Relaxed point defects in Ba5Ge2N6 (C2/c)

Each is one defect in a periodic cell, named by the atoms that it adds and removes. Nearby atoms may have rearranged, and its site needn't be the most stable one. Unless it was free, the lattice is the bulk crystal's, which may come from another functional.

Zn in place of one Ge atom (Ba30Ge11N36Zn, charge +2), loosely relaxed in r2SCAN:
78
Lattice="10.6468 0 -0.0289 5.3234 10.5339 -0.0144 -2.3608 0 14.0886" pbc="T T T"
Ba 4.764 1.935 0.079
Ba 10.044 5.431 0.141
N 8.072 0.605 0.8
N 3.034 4.184 0.844
N 8.323 7.693 0.775
Ge 8.09 2.594 1.044
Ge 13.431 6.144 1.04
Ge 8.065 9.639 1.005
N 9.755 3.086 1.732
N 4.37 6.818 1.767
N 9.603 10.323 1.788
N 6.523 10.075 1.977
N 6.7 3.249 2.126
N 11.892 6.528 2.067
Ba 11.964 3.894 2.824
Ba 6.552 7.52 2.943
Ba 9.753 0.488 3.072
Ba 6.301 0.696 3.113
Ba 4.818 4.436 3.474
Ba 10.067 7.834 3.509
Ba 2.799 0.539 4.071
Ba 8.464 3.881 4.078
Ba 13.596 7.475 4.07
N 3.086 3.116 4.855
N 8.354 6.434 4.906
N 13.372 10.071 4.896
N 10.719 2.023 5.263
N 5.221 6.727 5.295
N 10.258 10.17 5.293
N 0.472 0.902 5.664
Ge 6.829 6.032 5.937
Ge 11.902 9.567 5.939
Zn 1.719 3.055 6.136
N 6.701 4.052 6.232
N 11.818 7.62 6.237
Ba 4.744 1.911 6.888
Ba 4.659 8.957 6.867
Ba 10.117 5.446 7.14
Ba 8.523 1.559 7.235
Ba 3.74 5.226 7.181
Ba 8.888 8.603 7.177
N 7.17 6.386 7.803
N 12.3 9.937 7.818
Ge 1.553 1.094 8.134
N 1.73 2.999 8.056
Ge 6.966 4.456 8.114
Ge 12.235 7.97 8.083
N 3.139 0.344 8.673
N 8.545 3.811 8.848
N 3.243 7.428 8.767
N -0.004 0.42 8.901
N 5.422 4.007 9.109
N 10.737 7.429 9.107
Ba 5.432 6.59 9.991
Ba 10.604 10.032 10.01
Ba -0.084 2.904 10.167
Ba 3.532 2.773 10.511
Ba 3.552 9.736 10.573
Ba 8.982 6.232 10.749
Ba 1.882 6.441 11.04
Ba 7.114 10.035 11.053
Ba 7.075 3.084 11.152
N 7.007 0.458 11.985
N 1.728 3.924 12.042
N 7.115 7.511 12
N 3.88 0.368 12.261
N 3.985 7.342 12.286
N 9.255 3.868 12.397
Ge 5.482 0.958 13.006
Ge 5.584 7.983 12.998
Ge 0.245 4.475 13.072
N 10.758 6.456 13.244
N 5.381 9.952 13.202
N 5.334 2.918 13.282
Ba 8.888 1.594 13.908
Ba 3.593 5.15 13.976
Ba 8.906 8.736 14.046
Ba 2.361 8.849 14.059

Zn in place of one Ge atom (Ba30Ge11N36Zn, charge +4), loosely relaxed in r2SCAN:
78
Lattice="10.6468 0 -0.0289 5.3234 10.5339 -0.0144 -2.3608 0 14.0886" pbc="T T T"
Ba 11.291 8.783 0.012
Ba 4.738 1.893 0.08
Ba 10.02 5.458 0.185
N 7.832 0.627 0.773
N 3.087 4.191 0.849
N 8.34 7.714 0.789
Ge 8.027 2.614 1.022
Ge 8.085 9.647 1.016
Ge 13.433 6.148 1.063
N 9.732 2.969 1.72
N 4.361 6.859 1.779
N 9.595 10.337 1.851
N 6.525 10.08 1.961
N 6.692 3.36 2.106
N 11.896 6.448 2.109
Ba 9.592 0.31 2.77
Ba 11.963 3.8 2.761
Ba 6.58 7.515 2.927
Ba 6.246 0.81 3.182
Ba 4.77 4.462 3.408
Ba 10.116 7.819 3.537
Ba 8.459 3.983 4.014
Ba 2.796 0.409 4.079
Ba 13.616 7.494 4.057
N 3.115 2.99 4.844
N 8.375 6.52 4.947
N 13.401 10.157 4.886
N 10.689 1.943 5.054
N 5.231 6.671 5.271
N 10.314 10.142 5.325
N 0.074 0.82 5.368
Ge 6.862 6.05 5.951
Ge 11.972 9.579 5.968
Zn 1.939 3.002 6.199
N 6.85 4.065 6.26
N 11.931 7.634 6.258
Ba 4.976 1.905 6.865
Ba 4.628 8.894 6.911
Ba 3.843 5.312 7.193
Ba 10.155 5.388 7.194
Ba 8.914 8.566 7.202
Ba 8.627 1.643 7.311
N 7.091 6.422 7.829
N 12.372 9.971 7.84
N 1.16 2.97 7.866
Ge 12.257 7.991 8.109
Ge 1.519 1.151 8.238
Ge 6.993 4.486 8.156
N 3.177 0.549 8.577
N 0.042 0.275 8.84
N 3.249 7.425 8.82
N 8.56 3.887 8.953
N 5.43 3.969 9.096
N 10.745 7.473 9.116
Ba 10.628 10.082 9.997
Ba 5.442 6.558 10.061
Ba -0.14 2.853 10.319
Ba 3.588 2.789 10.616
Ba 3.566 9.71 10.572
Ba 9.018 6.261 10.79
Ba 1.876 6.446 11.043
Ba 7.135 9.954 11.04
Ba 7.072 3.106 11.187
N 7.004 0.459 12.017
N 1.696 3.934 12.016
N 7.135 7.481 12.041
N 3.856 0.397 12.19
N 3.991 7.375 12.301
N 9.241 3.888 12.46
Ge 5.443 0.967 12.978
Ge 5.605 7.986 13.017
Ge 0.248 4.497 13.095
N 5.46 9.971 13.199
N 5.289 2.932 13.258
N 10.782 6.47 13.27
Ba 8.928 1.577 13.877
Ba 3.571 5.14 13.984
Ba 2.375 8.777 13.988

Zn in place of one Ge atom (Ba30Ge11N36Zn, charge -1, atomic moments summing to 0.7 μB), loosely relaxed in r2SCAN:
78
Lattice="10.6468 0 -0.0289 5.3234 10.5339 -0.0144 -2.3608 0 14.0886" pbc="T T T"
Ba 4.75 1.895 0.068
Ba 10.078 5.397 0.084
Ba 4.738 8.941 0.089
N 8.226 0.593 0.772
N 2.92 4.141 0.814
N 8.241 7.648 0.815
Ge 8.098 2.558 1.021
Ge 13.394 6.104 1.02
Ge 8.092 9.626 1.042
N 9.709 3.173 1.716
N 4.363 6.74 1.722
N 9.712 10.225 1.726
N 6.579 3.076 2.019
N 11.879 6.612 2.037
N 6.58 10.152 2.046
Ba 6.503 0.541 2.983
Ba 11.836 4.043 3.016
Ba 6.478 7.605 2.996
Ba 4.777 4.372 3.465
Ba 10.033 7.853 3.459
Ba 10.109 0.805 3.602
Ba 8.278 4.033 3.981
Ba 13.612 7.561 4.011
Ba 2.963 0.605 4.075
N 3.003 3.19 4.887
N 8.219 6.597 4.933
N 13.545 10.116 4.948
N 10.323 3.172 5.222
N 5.093 6.698 5.256
N 10.419 10.195 5.257
Zn 1.43 2.652 6.03
Ge 6.703 6.087 5.953
Ge 12.031 9.597 5.961
N 1.224 0.45 6.246
N 6.568 4.123 6.196
N 11.896 7.617 6.194
Ba 4.676 1.923 6.892
Ba 10.036 5.412 6.882
Ba 4.721 8.889 6.947
Ba 8.882 1.619 7.128
Ba 3.494 5.111 7.118
Ba 8.822 8.661 7.093
N 7.034 6.416 7.831
N 12.394 9.896 7.831
N 1.872 2.859 8.017
Ge 1.568 0.92 8.067
Ge 6.895 4.445 8.067
Ge 12.213 7.935 8.071
N 3.183 0.275 8.788
N 8.517 3.866 8.77
N 3.168 7.329 8.827
N 0.045 0.431 9.122
N 5.39 3.914 9.079
N 10.69 7.431 9.077
Ba -0.019 2.977 10.031
Ba 5.297 6.462 10.022
Ba 10.628 9.999 9.977
Ba 3.517 2.691 10.477
Ba 8.867 6.206 10.534
Ba 3.554 9.722 10.553
Ba 7.109 9.987 11.043
Ba 7.12 2.969 11.059
Ba 1.78 6.493 11.098
N 7.046 0.412 11.985
N 1.729 3.943 12.024
N 7.042 7.427 12.007
N 3.908 0.306 12.3
N 9.238 3.822 12.312
N 3.916 7.336 12.333
Ge 5.523 0.92 12.989
Ge 0.207 4.44 13.029
Ge 5.533 7.949 13.023
N 5.383 2.886 13.239
N 10.661 6.409 13.235
N 5.385 9.917 13.25
Ba 8.88 1.623 13.987
Ba 3.564 5.126 13.974
Ba 8.877 8.645 13.952

Zn in place of one Ge atom (Ba30Ge11N36Zn, charge +1, atomic moments summing to 0.6 μB), loosely relaxed in r2SCAN:
78
Lattice="10.6468 0 -0.0289 5.3234 10.5339 -0.0144 -2.3608 0 14.0886" pbc="T T T"
Ba 4.715 8.859 -0.007
Ba 4.765 1.925 0.078
Ba 10.055 5.421 0.174
N 8.111 0.6 0.787
N 3.039 4.171 0.847
N 8.32 7.688 0.771
Ge 8.07 9.64 1.009
Ge 8.112 2.584 1.053
Ge 13.429 6.127 1.055
N 9.778 3.089 1.724
N 4.371 6.815 1.765
N 9.616 10.316 1.771
N 6.524 10.077 1.976
N 6.72 3.219 2.137
N 11.889 6.501 2.083
Ba 11.971 3.861 2.875
Ba 6.56 7.523 2.945
Ba 9.78 0.495 3.135
Ba 6.301 0.684 3.096
Ba 4.868 4.432 3.483
Ba 10.068 7.834 3.504
Ba 2.759 0.548 4.117
Ba 8.53 3.871 4.097
Ba 13.595 7.43 4.087
N 3.172 3.128 4.89
N 8.362 6.443 4.909
N 13.363 10.013 4.866
N 10.697 2.088 5.235
N 5.232 6.728 5.289
N 10.254 10.158 5.292
N 0.393 0.929 5.798
Ge 6.839 6.041 5.939
Ge 11.902 9.549 5.933
Zn 1.705 3.034 6.089
N 6.717 4.065 6.233
N 11.791 7.603 6.24
Ba 4.777 1.925 6.858
Ba 4.703 8.995 6.857
Ba 10.147 5.415 7.135
Ba 8.63 1.578 7.181
Ba 3.735 5.227 7.159
Ba 8.893 8.573 7.176
N 7.156 6.396 7.81
N 12.31 9.936 7.798
N 1.67 3.043 8.042
Ge 1.49 1.121 8.067
Ge 6.965 4.461 8.115
Ge 12.226 7.978 8.08
N 3.102 0.377 8.626
N 3.224 7.425 8.772
N 8.54 3.831 8.861
N -0.008 0.431 8.978
N 5.412 4.008 9.103
N 10.725 7.456 9.117
Ba 5.413 6.602 9.979
Ba 10.59 10.071 9.974
Ba -0.1 2.902 10.18
Ba 3.494 2.765 10.455
Ba 3.537 9.745 10.549
Ba 8.984 6.232 10.731
Ba 1.861 6.449 11.049
Ba 7.113 10.035 11.023
Ba 7.062 3.086 11.15
N 7.004 0.468 11.969
N 1.729 3.931 12.043
N 7.108 7.5 11.992
N 3.875 0.362 12.266
N 3.979 7.331 12.293
N 9.244 3.87 12.411
Ge 5.482 0.959 12.995
Ge 5.581 7.979 12.994
Ge 0.243 4.465 13.078
N 5.378 9.944 13.203
N 5.339 2.916 13.295
N 10.736 6.444 13.261
Ba 8.883 1.593 13.904
Ba 3.596 5.147 13.988
Ba 8.89 8.726 14.026

Zn in place of one Ge atom (Ba30Ge11N36Zn, charge +3, atomic moments summing to 0.6 μB), loosely relaxed in r2SCAN:
78
Lattice="10.6468 0 -0.0289 5.3234 10.5339 -0.0144 -2.3608 0 14.0886" pbc="T T T"
Ba 11.287 8.776 -0.001
Ba 4.742 1.905 0.072
Ba 10.03 5.459 0.183
N 7.907 0.618 0.761
N 8.308 7.702 0.788
N 3.082 4.192 0.863
Ge 8.035 2.614 1.006
Ge 8.078 9.645 1.003
Ge 13.435 6.147 1.076
N 9.73 3.03 1.678
N 4.366 6.853 1.795
N 9.597 10.328 1.823
N 6.523 10.094 1.941
N 6.686 3.317 2.107
N 11.895 6.46 2.112
Ba 9.652 0.39 2.845
Ba 11.945 3.805 2.795
Ba 6.56 7.553 2.955
Ba 6.26 0.762 3.144
Ba 4.783 4.453 3.416
Ba 10.104 7.828 3.533
Ba 8.469 3.958 4.018
Ba 2.782 0.478 4.074
Ba 13.607 7.47 4.079
N 13.382 10.098 4.848
N 3.116 3.07 4.906
N 8.375 6.497 4.938
N 10.732 1.959 4.997
N 5.239 6.675 5.295
N 10.288 10.158 5.308
N 0.136 0.839 5.461
Ge 11.949 9.579 5.943
Ge 6.869 6.039 5.958
Zn 1.89 3.001 6.229
N 11.864 7.633 6.249
N 6.843 4.052 6.264
Ba 4.976 1.899 6.866
Ba 4.642 8.937 6.882
Ba 3.84 5.288 7.174
Ba 10.164 5.38 7.202
Ba 8.92 8.567 7.19
Ba 8.701 1.649 7.255
N 7.129 6.406 7.833
N 12.374 9.973 7.807
N 1.191 2.974 7.943
Ge 12.25 7.999 8.091
Ge 7.001 4.471 8.158
Ge 1.514 1.142 8.265
N 3.173 0.517 8.565
N 3.241 7.424 8.79
N 0.049 0.272 8.917
N 8.565 3.871 8.955
N 5.429 3.973 9.099
N 10.742 7.49 9.119
Ba 5.43 6.566 10.029
Ba 10.634 10.097 9.974
Ba -0.157 2.822 10.339
Ba 3.571 2.791 10.616
Ba 3.557 9.713 10.567
Ba 9.012 6.253 10.781
Ba 1.872 6.441 11.032
Ba 7.144 9.928 11.037
Ba 7.064 3.121 11.195
N 7.005 0.479 11.993
N 1.691 3.933 12.025
N 7.117 7.449 12.036
N 3.864 0.364 12.195
N 3.977 7.361 12.289
N 9.24 3.899 12.468
Ge 5.446 0.964 12.97
Ge 5.589 7.97 13.01
Ge 0.247 4.502 13.106
N 5.249 2.924 13.244
N 5.451 9.954 13.182
N 10.795 6.475 13.28
Ba 8.908 1.576 13.88
Ba 3.573 5.146 13.991
Ba 2.363 8.79 14.005

Rh in place of one Ge atom (Ba30Ge11N36Rh, charge -1), loosely relaxed in r2SCAN:
78
Lattice="10.6468 0 -0.0289 5.3234 10.5339 -0.0144 -2.3608 0 14.0886" pbc="T T T"
Ba 10.049 5.422 0.023
Ba 4.701 1.887 0.101
Ba 4.769 8.938 0.051
N 8.236 0.644 0.835
N 2.947 4.164 0.789
N 8.244 7.674 0.84
Ge 8.076 2.612 1.002
Ge 13.389 6.133 0.978
Ge 8.074 9.648 1.093
N 9.696 3.22 1.691
N 4.353 6.767 1.689
N 9.673 10.247 1.809
N 6.563 3.168 1.969
N 11.873 6.616 2.008
N 6.542 10.175 2.061
Ba 11.817 4.056 2.876
Ba 6.464 7.632 3.028
Ba 6.384 0.656 3.083
Ba 9.944 0.82 3.361
Ba 4.705 4.403 3.387
Ba 10.023 7.884 3.482
Ba 8.268 4.062 3.983
Ba 13.593 7.558 3.999
Ba 2.791 0.57 4.249
N 2.986 3.288 4.925
N 8.214 6.591 4.931
N 13.51 10.144 4.93
N 10.383 3.199 5.214
N 5.084 6.608 5.203
N 10.399 10.204 5.298
Ge 6.7 6.052 5.94
Rh 1.448 3.032 6.006
Ge 12.021 9.609 5.982
N 6.64 4.07 6.195
N 11.957 7.637 6.214
N 6.813 10.322 6.398
Ba 10.042 5.471 6.864
Ba 4.718 8.85 6.897
Ba 8.884 1.628 7.046
Ba 4.68 1.879 6.972
Ba 3.562 5.193 7.096
Ba 8.777 8.66 7.092
N 1.805 2.705 7.846
N 6.966 6.38 7.819
N 12.375 9.917 7.867
Ge 1.602 0.729 8.018
Ge 6.913 4.419 8.07
Ge 12.232 7.939 8.093
N 8.549 3.86 8.77
N 3.212 0.352 8.94
N 3.194 7.345 8.854
N 0.032 0.412 9.081
N 5.415 3.873 9.09
N 10.729 7.374 9.094
Ba 0.052 2.987 9.943
Ba 5.326 6.457 10.042
Ba 10.604 9.929 10.056
Ba 3.519 9.718 10.454
Ba 3.612 2.661 10.61
Ba 8.897 6.185 10.558
Ba 7.169 2.898 11.007
Ba 1.817 6.486 11.094
Ba 7.074 10.038 11.081
N 7.039 0.373 12.032
N 1.738 3.92 12.011
N 7.055 7.465 12.02
N 9.261 3.796 12.276
N 3.943 7.369 12.341
N 3.902 0.315 12.374
Ge 5.532 0.915 13.032
Ge 0.213 4.432 13.001
Ge 5.548 7.988 13.043
N 5.408 2.897 13.207
N 10.639 6.404 13.194
N 5.403 9.955 13.302
Ba 8.883 1.622 13.922
Ba 3.558 5.141 13.964
Ba 8.859 8.676 13.996

Rh in place of one Ge atom (Ba30Ge11N36Rh, charge +1), loosely relaxed in r2SCAN:
78
Lattice="10.6468 0 -0.0289 5.3234 10.5339 -0.0144 -2.3608 0 14.0886" pbc="T T T"
Ba 10.029 5.417 0.022
Ba 4.714 1.884 0.097
Ba 4.738 8.909 0.079
N 8.239 0.64 0.821
N 2.952 4.148 0.808
N 8.247 7.645 0.806
Ge 8.067 2.605 1.017
Ge 13.406 6.122 0.995
Ge 8.074 9.61 1.044
N 9.678 3.22 1.714
N 4.37 6.718 1.735
N 9.674 10.233 1.758
N 6.555 3.145 2.022
N 11.885 6.612 2.007
N 6.556 10.115 2.057
Ba 11.8 4.059 2.853
Ba 6.456 0.587 3.003
Ba 6.496 7.561 2.979
Ba 10.007 0.806 3.424
Ba 4.691 4.357 3.391
Ba 10.05 7.833 3.485
Ba 8.26 4.063 3.99
Ba 13.611 7.553 4.01
Ba 2.928 0.523 4.062
N 2.892 3.163 4.933
N 13.528 10.122 4.938
N 8.225 6.611 4.959
N 10.414 3.167 5.177
N 5.094 6.675 5.271
N 10.392 10.217 5.257
Rh 1.397 2.676 5.939
Ge 12.013 9.606 5.944
Ge 6.714 6.081 5.969
N 6.597 4.106 6.209
N 11.853 7.644 6.182
N 1.102 0.681 6.282
Ba 10.046 5.412 6.922
Ba 4.811 1.857 6.975
Ba 4.736 8.887 6.952
Ba 8.867 1.581 7.119
Ba 3.596 5.142 7.124
Ba 8.909 8.617 7.14
N 7.05 6.399 7.843
N 12.334 9.933 7.825
N 1.703 2.834 7.859
Ge 1.565 0.882 8.145
Ge 6.921 4.43 8.085
Ge 12.221 7.952 8.051
N 3.204 0.31 8.788
N 8.545 3.834 8.776
N 3.203 7.355 8.755
N 0.057 0.376 9.148
N 5.405 3.9 9.094
N 10.716 7.409 9.064
Ba 5.327 6.479 10.03
Ba 10.639 9.968 10.043
Ba 0.005 2.97 10.059
Ba 8.895 6.2 10.565
Ba 3.573 9.705 10.59
Ba 3.62 2.681 10.656
Ba 7.151 2.943 11.053
Ba 1.81 6.478 11.068
Ba 7.127 9.979 11.086
N 7.052 0.398 12.023
N 1.743 3.927 12.013
N 7.048 7.43 12.008
N 3.923 0.313 12.337
N 9.264 3.809 12.304
N 3.923 7.346 12.313
Ge 5.539 0.92 13.027
Ge 0.225 4.441 13.022
Ge 5.534 7.952 13.019
N 5.367 2.896 13.228
N 10.692 6.409 13.209
N 5.367 9.92 13.256
Ba 8.881 1.61 13.953
Ba 3.563 5.143 13.954
Ba 8.876 8.652 13.988

Rh in place of one Ge atom (Ba30Ge11N36Rh, charge +3), loosely relaxed in r2SCAN:
78
Lattice="10.6468 0 -0.0289 5.3234 10.5339 -0.0144 -2.3608 0 14.0886" pbc="T T T"
Ba 10.012 5.433 0.011
Ba 4.72 1.898 0.088
Ba 4.744 8.902 0.066
N 2.94 4.14 0.822
N 8.24 7.647 0.787
N 8.272 0.666 0.855
Ge 8.073 2.633 1.031
Ge 13.409 6.123 0.993
Ge 8.072 9.602 1.024
N 9.68 3.249 1.744
N 4.378 6.707 1.73
N 9.67 10.239 1.733
N 6.557 3.174 2.036
N 11.893 6.607 2.013
N 6.564 10.104 2.067
Ba 11.791 4.091 2.822
Ba 6.454 0.599 3.002
Ba 6.509 7.555 2.969
Ba 9.97 0.79 3.315
Ba 4.686 4.386 3.353
Ba 10.067 7.838 3.512
Ba 2.973 0.528 3.967
Ba 8.237 4.089 3.991
Ba 13.637 7.606 3.977
N 13.53 10.174 4.939
N 2.856 3.121 5.021
N 8.222 6.623 4.969
N 10.425 3.157 5.247
N 10.379 10.216 5.238
N 5.08 6.647 5.268
Rh 1.361 2.645 5.917
Ge 12.009 9.618 5.921
Ge 6.712 6.084 5.973
N 6.616 4.104 6.217
N 11.878 7.655 6.151
N 1.337 0.743 6.264
Ba 4.697 8.877 6.948
Ba 4.842 1.85 6.991
Ba 10.017 5.442 6.984
Ba 3.592 5.167 7.147
Ba 8.884 8.652 7.147
Ba 8.764 1.587 7.161
N 1.604 2.888 7.802
N 7.057 6.412 7.839
N 12.302 9.946 7.81
Ge 12.205 7.963 8.024
Ge 6.914 4.448 8.094
Ge 1.592 0.912 8.186
N 3.194 7.371 8.729
N 3.23 0.416 8.834
N 8.532 3.831 8.79
N 10.706 7.399 9.026
N 0.06 0.364 9.074
N 5.391 3.93 9.092
Ba 5.339 6.51 10.023
Ba -0.008 2.977 10.089
Ba 10.648 9.955 10.08
Ba 8.904 6.21 10.597
Ba 3.584 9.712 10.627
Ba 3.657 2.712 10.719
Ba 7.139 2.961 11.061
Ba 1.812 6.476 11.054
Ba 7.139 10.012 11.123
N 7.061 0.407 12.036
N 1.741 3.933 12.017
N 7.054 7.46 12.001
N 9.273 3.804 12.297
N 3.921 7.354 12.292
N 3.942 0.313 12.371
Ge 0.227 4.439 13.029
Ge 5.53 7.959 13.003
Ge 5.558 0.924 13.056
N 5.378 2.904 13.247
N 10.692 6.402 13.21
N 5.338 9.927 13.245
Ba 3.575 5.16 13.945
Ba 8.895 1.619 13.951
Ba 8.892 8.654 14.011

Rh in place of one Ge atom (Ba30Ge11N36Rh, charge -3), loosely relaxed in r2SCAN:
78
Lattice="10.6468 0 -0.0289 5.3234 10.5339 -0.0144 -2.3608 0 14.0886" pbc="T T T"
Ba 4.699 1.904 0.097
Ba 10.078 5.423 0.071
Ba 4.758 8.951 0.077
N 8.275 0.641 0.815
N 2.89 4.165 0.779
N 8.239 7.679 0.846
Ge 8.08 2.605 0.993
Ge 13.389 6.13 0.978
Ge 8.078 9.66 1.085
N 9.689 3.223 1.692
N 4.369 6.733 1.683
N 9.69 10.24 1.784
N 6.547 3.118 1.946
N 11.886 6.65 2.004
N 6.557 10.197 2.056
Ba 11.82 4.067 2.996
Ba 6.449 7.631 3.039
Ba 6.418 0.612 3.054
Ba 9.973 0.849 3.388
Ba 4.724 4.386 3.39
Ba 10.009 7.869 3.456
Ba 8.246 4.034 3.986
Ba 13.593 7.587 3.977
Ba 2.813 0.605 4.228
N 2.992 3.275 4.947
N 8.197 6.594 4.934
N 13.522 10.19 4.957
N 10.367 3.227 5.218
N 5.065 6.639 5.211
N 10.4 10.177 5.271
Ge 6.68 6.065 5.934
Ge 12.029 9.627 5.979
Rh 1.448 3.034 6.078
N 6.579 4.095 6.2
N 12.001 7.647 6.21
N 6.813 10.36 6.395
Ba 10.059 5.483 6.828
Ba 4.722 8.869 6.908
Ba 4.701 1.897 6.951
Ba 8.926 1.655 7.053
Ba 3.538 5.201 7.086
Ba 8.77 8.673 7.099
N 6.955 6.403 7.813
N 1.87 2.716 7.949
N 12.345 9.935 7.865
Ge 1.618 0.754 8.033
Ge 6.903 4.44 8.064
Ge 12.241 7.959 8.092
N 8.545 3.889 8.749
N 3.227 0.316 8.934
N 3.204 7.39 8.867
N 0.045 0.414 9.089
N 5.41 3.895 9.089
N 10.741 7.372 9.077
Ba 0.042 3.009 9.95
Ba 5.323 6.48 10.048
Ba 10.615 9.934 10.058
Ba 8.884 6.217 10.537
Ba 3.536 9.741 10.487
Ba 3.574 2.675 10.552
Ba 7.144 2.926 11.007
Ba 1.812 6.507 11.094
Ba 7.087 10.042 11.069
N 7.049 0.397 12.025
N 1.725 3.935 12.011
N 7.05 7.463 12.038
N 9.234 3.843 12.259
N 3.935 7.388 12.342
N 3.909 0.311 12.372
Ge 5.537 0.925 13.022
Ge 0.198 4.451 12.993
Ge 5.543 7.992 13.051
N 5.384 2.896 13.198
N 10.643 6.425 13.193
N 5.389 9.956 13.296
Ba 8.902 1.666 13.945
Ba 3.588 5.156 13.958
Ba 8.868 8.68 13.979

Rh in place of one Ge atom (Ba30Ge11N36Rh, charge -2, atomic moments summing to 0.6 μB), loosely relaxed in r2SCAN:
78
Lattice="10.6468 0 -0.0289 5.3234 10.5339 -0.0144 -2.3608 0 14.0886" pbc="T T T"
Ba 4.694 1.893 0.1
Ba 10.072 5.415 0.06
Ba 4.762 8.953 0.075
N 8.241 0.628 0.81
N 2.922 4.163 0.782
N 8.224 7.67 0.84
Ge 8.074 2.597 0.984
Ge 13.387 6.127 0.984
Ge 8.072 9.651 1.087
N 9.686 3.215 1.678
N 4.356 6.759 1.691
N 9.685 10.229 1.789
N 6.547 3.126 1.94
N 11.879 6.631 2.014
N 6.545 10.191 2.054
Ba 11.822 4.055 2.995
Ba 6.451 7.644 3.042
Ba 6.399 0.635 3.058
Ba 9.965 0.844 3.399
Ba 4.728 4.384 3.402
Ba 10.017 7.874 3.483
Ba 8.253 4.064 3.967
Ba 13.59 7.579 3.998
Ba 2.807 0.597 4.238
N 2.992 3.264 4.936
N 8.198 6.603 4.927
N 13.512 10.156 4.941
N 10.378 3.214 5.192
N 5.072 6.633 5.218
N 10.4 10.198 5.283
Ge 6.689 6.058 5.942
Ge 12.021 9.617 5.986
Rh 1.451 3.008 6.059
N 6.606 4.083 6.196
N 11.957 7.644 6.203
N 6.816 10.335 6.409
Ba 10.056 5.486 6.835
Ba 4.717 8.843 6.913
Ba 8.928 1.643 7.042
Ba 4.695 1.888 6.957
Ba 3.534 5.169 7.091
Ba 8.768 8.661 7.093
N 6.968 6.387 7.822
N 1.862 2.723 7.928
N 12.36 9.915 7.87
Ge 1.617 0.757 8.027
Ge 6.912 4.425 8.063
Ge 12.225 7.937 8.086
N 8.549 3.86 8.754
N 3.226 0.299 8.924
N 3.185 7.347 8.857
N 0.047 0.406 9.096
N 5.42 3.886 9.098
N 10.734 7.363 9.1
Ba 0.055 2.972 9.943
Ba 5.31 6.458 10.028
Ba 10.609 9.904 10.042
Ba 8.889 6.194 10.532
Ba 3.524 9.717 10.456
Ba 3.583 2.661 10.555
Ba 7.17 2.899 11.004
Ba 1.819 6.478 11.097
Ba 7.087 10.016 11.071
N 7.043 0.373 12.017
N 1.738 3.926 12.008
N 7.048 7.451 12.026
N 9.253 3.82 12.265
N 3.934 7.371 12.334
N 3.903 0.302 12.356
Ge 5.53 0.912 13.012
Ge 0.212 4.44 12.997
Ge 5.54 7.986 13.042
N 5.397 2.888 13.186
N 10.646 6.415 13.195
N 5.397 9.952 13.293
Ba 8.88 1.646 13.944
Ba 3.565 5.143 13.976
Ba 8.861 8.672 13.992

Rh in place of one Ge atom (Ba30Ge11N36Rh, atomic moments summing to 0.8 μB), loosely relaxed in r2SCAN:
78
Lattice="10.6468 0 -0.0289 5.3234 10.5339 -0.0144 -2.3608 0 14.0886" pbc="T T T"
Ba 10.03 5.434 0.003
Ba 4.767 8.93 0.04
Ba 4.709 1.89 0.105
N 8.233 0.662 0.847
N 2.953 4.16 0.8
N 8.25 7.683 0.835
Ge 8.077 2.628 1.006
Ge 13.394 6.136 0.978
Ge 8.07 9.652 1.089
N 9.697 3.236 1.701
N 4.356 6.761 1.697
N 9.661 10.262 1.818
N 6.573 3.201 1.99
N 11.872 6.595 2.011
N 6.532 10.163 2.063
Ba 11.818 4.053 2.817
Ba 6.469 7.619 3.007
Ba 6.38 0.669 3.09
Ba 9.926 0.805 3.318
Ba 4.7 4.409 3.372
Ba 10.042 7.884 3.482
Ba 8.267 4.076 3.971
Ba 13.588 7.568 3.999
Ba 2.796 0.542 4.221
N 8.228 6.587 4.928
N 13.505 10.149 4.929
N 2.98 3.218 4.958
N 10.389 3.086 5.24
N 5.085 6.588 5.19
N 10.394 10.212 5.294
Rh 1.423 3.043 5.948
Ge 6.707 6.048 5.929
Ge 12.014 9.611 5.978
N 6.657 4.067 6.195
N 11.94 7.643 6.207
N 6.83 10.348 6.393
Ba 10.024 5.5 6.912
Ba 4.73 8.869 6.885
Ba 4.67 1.87 6.986
Ba 8.813 1.609 7.089
Ba 3.63 5.218 7.149
Ba 8.778 8.677 7.099
N 1.79 2.733 7.788
N 6.964 6.386 7.803
N 12.36 9.919 7.869
Ge 1.597 0.747 8.014
Ge 6.92 4.427 8.073
Ge 12.231 7.939 8.086
N 8.556 3.871 8.776
N 3.2 7.349 8.841
N 3.202 0.403 8.951
N 0.02 0.443 9.06
N 5.421 3.891 9.094
N 10.731 7.355 9.082
Ba 0.08 3.012 9.943
Ba 5.351 6.486 10.051
Ba 10.585 9.913 10.07
Ba 3.518 9.721 10.452
Ba 8.911 6.197 10.592
Ba 3.634 2.68 10.659
Ba 7.174 2.908 11.011
Ba 1.828 6.489 11.089
Ba 7.068 10.071 11.091
N 7.034 0.373 12.033
N 1.748 3.927 12.023
N 7.064 7.493 12.022
N 9.271 3.796 12.277
N 3.949 7.378 12.333
N 3.904 0.322 12.384
Ge 5.535 0.921 13.04
Ge 0.22 4.433 13.007
Ge 5.549 8.004 13.04
N 5.41 2.907 13.216
N 10.648 6.403 13.198
N 5.392 9.967 13.303
Ba 8.886 1.616 13.91
Ba 3.568 5.153 13.956
Ba 8.86 8.686 14.007
